Relaxed crystal structures

YbAlO3 (Pnma), relaxed in r2SCAN:
{"group": "Pnma", "cell": {"a": 5.31, "b": 7.311, "c": 5.131}, "sites": [["Yb", "4c", 0.0567, 0.25, 0.4901], ["Al", "4a", 0, 0, 0], ["O", "4c", 0.474, 0.25, 0.5894], ["O", "8d", 0.1991, 0.5457, 0.6988]]}

LiAlSi2O6 (P1), relaxed in r2SCAN:
{"group": "P1", "cell": {"a": 8.629, "b": 4.985, "c": 7.613, "alpha": 89.9, "beta": 114.06, "gamma": 90.19}, "sites": [["Al", "1a", 0.1036, 0.8646, 0.0956], ["Si", "1a", 0.8937, 0.3646, 0.9061], ["Si", "1a", 0.1158, 0.8297, 0.5175], ["Si", "1a", 0.8986, 0.3342, 0.504], ["Si", "1a", 0.3845, 0.8856, 0.9356], ["Al", "1a", 0.6239, 0.3852, 0.0737], ["O", "1a", 0.2675, 0.7474, 0.033], ["O", "1a", 0.7417, 0.241, 0.9559], ["O", "1a", 0.0704, 0.2057, 0.0273], ["O", "1a", 0.9166, 0.6826, 0.9588], ["O", "1a", 0.1641, 0.8138, 0.3367], ["O", "1a", 0.836, 0.3189, 0.6786], ["O", "1a", 0.0592, 0.5389, 0.5685], ["O", "1a", 0.9612, 1.0379, 0.4765], ["O", "1a", 0.279, 0.9275, 0.7066], ["O", "1a", 0.7448, 0.4291, 0.3135], ["O", "1a", 0.5483, 0.7002, 0.968], ["O", "1a", 0.446, 0.1797, 0.0316], ["Li", "1a", 0.2792, 0.3761, 0.0727], ["Li", "1a", 0.7082, 0.8726, 0.8936]]}

AgAlSi2O6 (Fmm2), relaxed in r2SCAN:
{"group": "Fmm2", "cell": {"a": 12.727, "b": 12.759, "c": 9.159}, "sites": [["Al", "8b", 0.25, 0.25, 0.25], ["Si", "16e", 0.1213, 0.1261, 0.5005], ["O", "8d", 0.1338, 0, 0.4658], ["O", "8c", 0, 0.1499, 0.5404], ["O", "16e", 0.3058, 0.1517, 0.1406], ["O", "16e", 0.158, 0.3149, 0.8558], ["Ag", "8d", 0.2342, 0, 0.2408]]}

InAlSi2O6 (Fmm2), relaxed in r2SCAN:
{"group": "Fmm2", "cell": {"a": 12.514, "b": 12.502, "c": 8.889}, "sites": [["Al", "8b", 0.25, 0.25, 0.25], ["Si", "16e", 0.1219, 0.1248, 0.4995], ["O", "8d", 0.1382, 0, 0.4435], ["O", "8c", 0, 0.1399, 0.557], ["O", "16e", 0.2954, 0.1433, 0.1371], ["O", "16e", 0.1472, 0.3033, 0.8558], ["In", "8d", 0.1511, 0, 0.1393]]}

GaAlSi2O6 (Fmm2), relaxed in r2SCAN:
{"group": "Fmm2", "cell": {"a": 12.306, "b": 12.341, "c": 8.822}, "sites": [["Al", "8b", 0.25, 0.25, 0.25], ["Si", "16e", 0.1229, 0.1241, 0.4979], ["O", "8d", 0.1429, 0, 0.4343], ["O", "8c", 0, 0.1338, 0.5622], ["O", "16e", 0.2904, 0.1389, 0.136], ["O", "16e", 0.1436, 0.2965, 0.859], ["Ga", "8d", 0.1619, 0, 0.136]]}

GaAlSi2O6 (P1), relaxed in r2SCAN:
{"group": "P1", "cell": {"a": 8.702, "b": 4.943, "c": 7.547, "alpha": 90.54, "beta": 115.09, "gamma": 89.73}, "sites": [["Al", "1a", 0.1036, 0.8646, 0.0956], ["Si", "1a", 0.8974, 0.3639, 0.9044], ["Si", "1a", 0.112, 0.8287, 0.5137], ["Si", "1a", 0.8985, 0.3332, 0.4953], ["Si", "1a", 0.3824, 0.8966, 0.9415], ["Al", "1a", 0.6234, 0.3962, 0.0619], ["O", "1a", 0.2796, 0.7546, 0.0529], ["O", "1a", 0.7343, 0.25, 0.9362], ["O", "1a", 0.0705, 0.2096, 0.0442], ["O", "1a", 0.9173, 0.6873, 0.946], ["O", "1a", 0.1704, 0.7918, 0.3403], ["O", "1a", 0.8453, 0.2944, 0.6758], ["O", "1a", 0.0572, 0.541, 0.5698], ["O", "1a", 0.9554, 1.0405, 0.4462], ["O", "1a", 0.2646, 0.9453, 0.711], ["O", "1a", 0.7424, 0.4455, 0.3081], ["O", "1a", 0.5415, 0.7103, 0.9542], ["O", "1a", 0.4519, 0.1907, 0.0393], ["Ga", "1a", 0.3705, 0.3904, 0.2734], ["Ga", "1a", 0.6366, 0.8788, 0.7293]]}

InAlSi2O6 (C2), relaxed in r2SCAN:
{"group": "I2", "cell": {"a": 8.83, "b": 8.777, "c": 8.964, "beta": 88.44}, "sites": [["Al", "4c", -0.0025, 0.5, 0.2493], ["Si", "4c", 0.248, -0.0033, 0.5073], ["Si", "2b", 0, 0.2455, 0.5], ["Si", "2b", 0, 0.7509, 0.5], ["O", "4c", 0.1417, 0.1352, 0.4451], ["O", "4c", 0.1375, 0.8562, 0.5581], ["O", "4c", 0.4349, 0.1485, 0.138], ["O", "4c", 0.456, 0.8404, 0.8564], ["O", "4c", 0.1537, 0.4375, 0.1374], ["O", "4c", 0.1521, 0.5516, 0.8587], ["In", "4c", 0.144, 0.1465, 0.1497]]}

InAlSi2O6 (P21), relaxed in r2SCAN:
{"group": "P2_1", "cell": {"a": 7.48, "b": 5.288, "c": 8.108, "beta": 89.05}, "sites": [["Al", "2a", 0.2048, 0.25, 0.1028], ["Si", "2a", 0.7772, 0.2485, 0.1019], ["Si", "2a", 0.4871, 0.2114, 0.3899], ["O", "2a", 0.9801, 0.214, 0.1765], ["O", "2a", 0.2556, 1.0341, 0.9521], ["O", "2a", 0.2509, 0.5543, 0.0454], ["O", "2a", 0.2945, 0.1904, 0.302], ["O", "2a", 0.6515, 0.1766, 0.2624], ["O", "2a", 0.4976, -0.0126, 0.525], ["In", "2a", -0.0229, 0.6615, 0.556]]}

InAlSi2O6 (Cc), relaxed in r2SCAN:
{"group": "Cc", "cell": {"a": 8.834, "b": 15.758, "c": 5.107, "beta": 94.93}, "sites": [["In", "4a", 0, 0.1155, 0], ["Al", "4a", 0.2328, 0.2643, 0.817], ["Si", "4a", 0.1249, 0.4414, 0.8825], ["Si", "4a", 0.3991, 0.1976, 0.3103], ["O", "4a", 0.0397, 0.2458, 0.7157], ["O", "4a", 0.1424, 0.4848, 0.5997], ["O", "4a", 0.2534, 0.369, 0.9258], ["O", "4a", 0.2626, 0.1928, 0.0791], ["O", "4a", 0.3493, 0.2487, 0.565], ["O", "4a", 0.4573, 0.102, 0.3863]]}

InAlSi2O6 (P-1), relaxed in r2SCAN:
{"group": "P-1", "cell": {"a": 7.556, "b": 7.467, "c": 7.13, "alpha": 102.89, "beta": 112.31, "gamma": 110.81}, "sites": [["Al", "2i", 0.8151, 0.252, 0.5826], ["Si", "2i", 0.486, 0.7702, 0.2123], ["Si", "2i", 0.6964, 0.484, 0.2645], ["O", "2i", 0.5349, 0.5835, 0.2669], ["O", "2i", 0.2329, 0.5714, 0.5239], ["O", "2i", 0.7453, 0.2844, 0.7938], ["O", "2i", 0.4483, 0.7329, -0.037], ["O", "2i", 0.099, 0.3512, 0.7404], ["O", "2i", 0.3201, 0.0025, 0.6092], ["In", "2i", 0.1192, 0.2943, 0.1071]]}

LiAlSi2O6 (Fmm2), relaxed in r2SCAN:
{"group": "Fmm2", "cell": {"a": 12.197, "b": 12.33, "c": 8.713}, "sites": [["Al", "8b", 0.25, 0.25, 0.25], ["Si", "16e", 0.1247, 0.1222, 0.4986], ["O", "8d", 0.1497, 0, 0.4254], ["O", "8c", 0, 0.124, 0.5623], ["O", "16e", 0.2908, 0.1355, 0.1416], ["O", "16e", 0.1429, 0.2939, 0.8633], ["Li", "8d", 0.2303, 0, 0.2252]]}
